Relaxed structures: F-43m CuBr(110) on Fd-3m ZnCr2O4(110)

2 cells of CuBr(110) on 1 of ZnCr2O4(110), with [001] along [1-10]; the film is strained by +4.9% and +3.6% in the plane and −4.8% along its normal. The learned potential PET-MAD placed the film on the substrate, for up to three pairs of terminations. DFT then relaxed up to 6 Å on each side of the interface, with the rest of the substrate held and the rest of the film rigid, and the same atoms of each slab alone.

The interface (24 Br, 28 Cr, 24 Cu, 56 O and 14 Zn atoms), relaxed in r2SCAN+rVV10:
146
Lattice="5.899 0 0 0 8.2434 0 0 0 56" pbc="T T F"
O 0.013 5.864 6.683
O 0.001 2.295 7.084
Cr 0.004 4.18 7.117
Zn 0.002 7.149 8.101
O 1.529 0.111 8.416
O 4.374 0.111 8.414
Cr 1.342 1.935 8.491
Cr 4.558 1.937 8.487
O 1.392 3.936 8.456
O 4.508 3.94 8.451
Zn 2.95 4.939 8.706
O 2.952 1.991 9.597
Cr 2.953 8.187 9.681
O 5.898 2.176 9.858
Cr 0 4.127 9.946
O 0 6.064 9.983
O 2.95 6.27 10.001
Zn 2.949 3.043 11.314
Cr 1.462 6.216 11.338
Cr 4.438 6.215 11.339
O 1.643 8.156 11.322
O 4.256 8.156 11.322
Zn 0 0.934 11.391
O 1.359 4.211 11.355
O 4.539 4.211 11.354
O 0 6.109 12.665
O 2.95 6.256 12.665
Cr 2.95 0 12.806
Cr 0 4.122 12.806
O 2.95 1.987 12.947
O 0 2.135 12.947
O 1.615 0.074 14.281
O 4.284 0.074 14.281
Cr 1.475 2.061 14.281
Cr 4.424 2.061 14.281
O 1.334 4.048 14.281
O 4.565 4.048 14.281
Zn 2.95 5.152 14.281
Zn 0 7.213 14.281
O 2.95 1.987 15.615
O 0 2.135 15.615
Cr 2.95 0 15.755
Cr 0 4.122 15.755
O 0 6.109 15.896
O 2.95 6.256 15.896
Zn 0 1.03 17.23
Zn 2.95 3.091 17.23
O 1.334 4.196 17.23
O 4.565 4.196 17.23
Cr 1.475 6.183 17.23
Cr 4.424 6.183 17.23
O 1.615 8.17 17.23
O 4.284 8.17 17.23
O 0 6.109 18.565
O 2.95 6.256 18.565
Cr 2.95 0 18.705
Cr 0 4.122 18.705
O 2.95 1.987 18.846
O 0 2.135 18.846
O 1.615 0.074 20.18
O 4.284 0.074 20.18
Cr 1.475 2.061 20.18
Cr 4.424 2.061 20.18
O 1.334 4.048 20.18
O 4.565 4.048 20.18
Zn 2.95 5.152 20.18
Zn 0 7.213 20.18
O 2.95 1.987 21.514
O 0 2.135 21.514
Cr 2.95 0 21.655
Cr 0 4.122 21.655
O 0 6.109 21.795
O 2.95 6.256 21.795
Zn 0 0.994 23.105
Zn 2.955 3.089 23.126
O 1.338 4.192 23.12
O 4.569 4.192 23.127
Cr 1.479 6.184 23.128
Cr 4.422 6.182 23.125
O 1.621 8.164 23.118
O 4.279 8.162 23.122
O 5.897 6.096 24.418
O 2.953 6.251 24.492
Cr 2.952 0.009 24.629
Cr 0.008 4.134 24.576
O 0 2.145 24.719
O 2.969 2.01 24.769
O 1.542 0.131 25.978
O 4.283 0.129 26.027
Cr 1.45 2.048 26.015
Zn 5.828 7.266 25.999
Cr 4.469 2.031 26.063
O 1.355 4.042 26.058
O 4.603 4.055 26.083
Zn 2.965 5.2 26.145
O 0.035 2.171 27.335
O 0.151 6.035 27.427
Cr 0.046 4.222 27.457
Cu 2.522 7.777 27.567
Br 3.003 2.049 28.29
Br 3.131 5.795 28.574
Cu 0.254 1.097 28.832
Cu 0.352 6.905 29.014
Br 0.132 4.071 30.198
Cu 4.561 2.192 30.431
Br 0.048 8.235 30.819
Cu 1.58 4.205 32.229
Br 3.094 6.074 32.233
Br 2.994 2.081 32.258
Cu 2.009 8.132 32.638
Cu 4.602 1.982 34.166
Br 0.067 4.045 34.169
Cu 4.602 6.104 34.166
Br 0.067 8.167 34.169
Br 3.017 1.984 36.061
Cu 1.653 4.043 36.058
Br 3.017 6.106 36.061
Cu 1.653 8.165 36.058
Cu 4.602 1.982 37.951
Br 0.067 4.045 37.954
Cu 4.602 6.104 37.951
Br 0.067 8.167 37.954
Br 3.017 1.984 39.847
Cu 1.653 4.043 39.844
Br 3.017 6.106 39.847
Cu 1.653 8.165 39.844
Cu 4.602 1.982 41.736
Br 0.067 4.045 41.739
Cu 4.602 6.104 41.736
Br 0.067 8.167 41.739
Br 3.017 1.984 43.632
Cu 1.653 4.043 43.629
Br 3.017 6.106 43.632
Cu 1.653 8.165 43.629
Br 5.831 4.067 45.401
Br 5.831 8.189 45.401
Cu 4.484 1.939 45.768
Cu 4.484 6.06 45.768
Br 2.717 2.378 47.373
Br 2.717 6.5 47.373
Cu 1.093 0.638 47.452
Cu 1.093 4.76 47.452
Cu 4.9 1.888 48.304
Cu 4.9 6.009 48.304
Br 5.682 3.978 49.294
Br 5.682 8.099 49.294

The strained slab of F-43m CuBr(110) alone (24 Br and 24 Cu atoms), relaxed in r2SCAN+rVV10:
48
Lattice="5.899 0 0 0 8.2434 0 0 0 34.56" pbc="T T F"
Br 2.733 1.901 6.884
Br 2.734 6.022 6.884
Cu 1.949 3.93 7.87
Cu 1.948 8.053 7.865
Cu 4.029 2.687 8.73
Cu 4.029 6.806 8.729
Br 5.663 0.292 8.806
Br 5.665 4.415 8.808
Cu 1.53 3.964 10.414
Cu 1.526 8.085 10.412
Br 2.875 1.973 10.777
Br 2.875 6.096 10.777
Cu 4.594 1.952 12.548
Cu 4.594 6.074 12.548
Br 0.059 4.016 12.551
Br 0.059 8.137 12.551
Br 3.009 1.955 14.444
Cu 1.645 4.013 14.441
Br 3.009 6.076 14.444
Cu 1.645 8.135 14.441
Cu 4.594 1.952 16.333
Br 0.059 4.016 16.336
Cu 4.594 6.074 16.333
Br 0.059 8.137 16.336
Br 3.009 1.955 18.229
Cu 1.645 4.013 18.226
Br 3.009 6.076 18.229
Cu 1.645 8.135 18.226
Cu 4.594 1.952 20.118
Br 0.059 4.016 20.121
Cu 4.594 6.074 20.118
Br 0.059 8.137 20.121
Br 3.009 1.955 22.014
Cu 1.645 4.013 22.011
Br 3.009 6.076 22.014
Cu 1.645 8.135 22.011
Br 5.823 4.037 23.783
Br 5.823 8.159 23.783
Cu 4.476 1.909 24.15
Cu 4.476 6.031 24.15
Cu 1.085 0.608 25.834
Br 2.709 2.348 25.755
Cu 1.085 4.73 25.834
Br 2.709 6.47 25.755
Cu 4.892 1.858 26.686
Cu 4.892 5.98 26.686
Br 5.673 3.948 27.676
Br 5.673 8.07 27.676
